Relaxed crystal structures

CaC2S2O6F6 (R-3), relaxed in r2SCAN+rVV10:
{"group": "R-3", "cell": {"a": 5.236, "c": 31.18}, "sites": [["Ca", "3a", 0, 0, 0], ["C", "6c", 0, 0, 0.2182], ["S", "6c", 0, 0, 0.2773], ["O", "18f", 0.0536, 0.4098, 0.3778], ["F", "18f", 0.0325, 0.254, 0.204]]}

Ca(HSO4)2 (P-1), relaxed in r2SCAN+rVV10:
{"group": "P-1", "cell": {"a": 5.518, "b": 5.569, "c": 5.915, "alpha": 90.65, "beta": 91.76, "gamma": 116.7}, "sites": [["Ca", "1a", 0, 0, 0], ["S", "2i", 0.3687, 0.6577, 0.2764], ["O", "2i", 0.2885, 0.3689, 0.2366], ["O", "2i", 0.6582, 0.8148, 0.2485], ["O", "2i", 0.1995, 0.7474, 0.1473], ["O", "2i", 0.3134, 0.6942, 0.5282], ["H", "2i", 0.4569, 0.6845, 0.6277]]}

CaP2O6N2H6 (P-3), relaxed in r2SCAN+rVV10:
{"group": "P-3", "cell": {"a": 5.925, "c": 5.313}, "sites": [["Ca", "1a", 0, 0, 0], ["P", "2d", "1/3", "2/3", 0.2911], ["N", "2d", "1/3", "2/3", 0.6274], ["O", "6g", 0.2406, 0.3855, 0.2272], ["H", "6g", 0.4927, 0.6563, 0.6951]]}

CaH3IO6 (R3), relaxed in r2SCAN+rVV10:
{"group": "R3", "cell": {"a": 5.812, "c": 12.859}, "sites": [["I", "3a", 0, 0, 0], ["Ca", "3a", 0, 0, 0.3676], ["O", "9b", 0.2703, 0.0109, 0.0931], ["O", "9b", 0.2434, 0.2949, 0.929], ["H", "9b", 0.3123, 0.1266, 0.1571]]}

CaBe2(NH3)2F6 (P-3), relaxed in r2SCAN+rVV10:
{"group": "P-3", "cell": {"a": 5.882, "c": 5.299}, "sites": [["Ca", "1a", 0, 0, 0], ["Be", "2d", "1/3", "2/3", 0.3105], ["N", "2d", "1/3", "2/3", 0.6379], ["F", "6g", 0.203, 0.3785, 0.2188], ["H", "6g", 0.4818, 0.6451, 0.7106]]}

CaTa2O5(OH)2 (Amm2), relaxed in r2SCAN+rVV10:
{"group": "Amm2", "cell": {"a": 3.901, "b": 19.035, "c": 3.944}, "sites": [["Ca", "2b", 0.5, 0, 0.55], ["Ta", "4d", 0, 0.1059, 0.0215], ["O", "2a", 0, 0, 0.9712], ["O", "4e", 0.5, 0.0916, 0.9991], ["O", "4d", 0, 0.0958, 0.4996], ["O", "4d", 0, 0.2059, -0.0145], ["H", "4d", 0, 0.2606, 0.2907]]}

CaP2O6N2H6 (P21/c), relaxed in r2SCAN+rVV10:
{"group": "P2_1/n", "cell": {"a": 10.404, "b": 5.34, "c": 5.837, "beta": 90.35}, "sites": [["Ca", "2a", 0, 0, 0], ["P", "4e", 0.1701, 0.2994, 0.4982], ["N", "4e", 0.1579, 0.632, 0.4994], ["O", "4e", 0.3118, 0.2577, 0.5424], ["O", "4e", 0.0817, 0.2194, 0.6889], ["O", "4e", 0.1246, 0.2247, 0.2618], ["H", "4e", 0.1658, 0.6944, 0.6682], ["H", "4e", 0.0724, 0.6954, 0.4276], ["H", "4e", 0.2342, 0.7032, 0.4052]]}

CaP2O6N2H6 (P21/c), relaxed in r2SCAN+rVV10:
{"group": "P2_1/c", "cell": {"a": 10.252, "b": 5.247, "c": 11.966, "beta": 90.16}, "sites": [["Ca", "4e", 0.7503, -0.0017, 0.8806], ["P", "4e", 0.0859, 0.3055, 0.8723], ["P", "4e", 0.5857, 0.3043, 0.1281], ["N", "4e", 0.0769, 0.6451, 0.8783], ["N", "4e", 0.5742, 0.643, 0.1217], ["O", "4e", 0.9475, 0.2203, 0.8936], ["O", "4e", 0.1801, 0.2366, 0.9647], ["O", "4e", 0.1354, 0.2609, 0.7552], ["O", "4e", 0.4472, 0.2189, 0.149], ["O", "4e", 0.6791, 0.2644, 0.2242], ["O", "4e", 0.6381, 0.2321, 0.0145], ["H", "4e", 0.0685, 0.7109, 0.9596], ["H", "4e", 0.1607, 0.7212, 0.8431], ["H", "4e", 0.9965, 0.7036, 0.8312], ["H", "4e", 0.5639, 0.7102, 0.2028], ["H", "4e", 0.6602, 0.7147, 0.0883], ["H", "4e", 0.4952, 0.7028, 0.074]]}
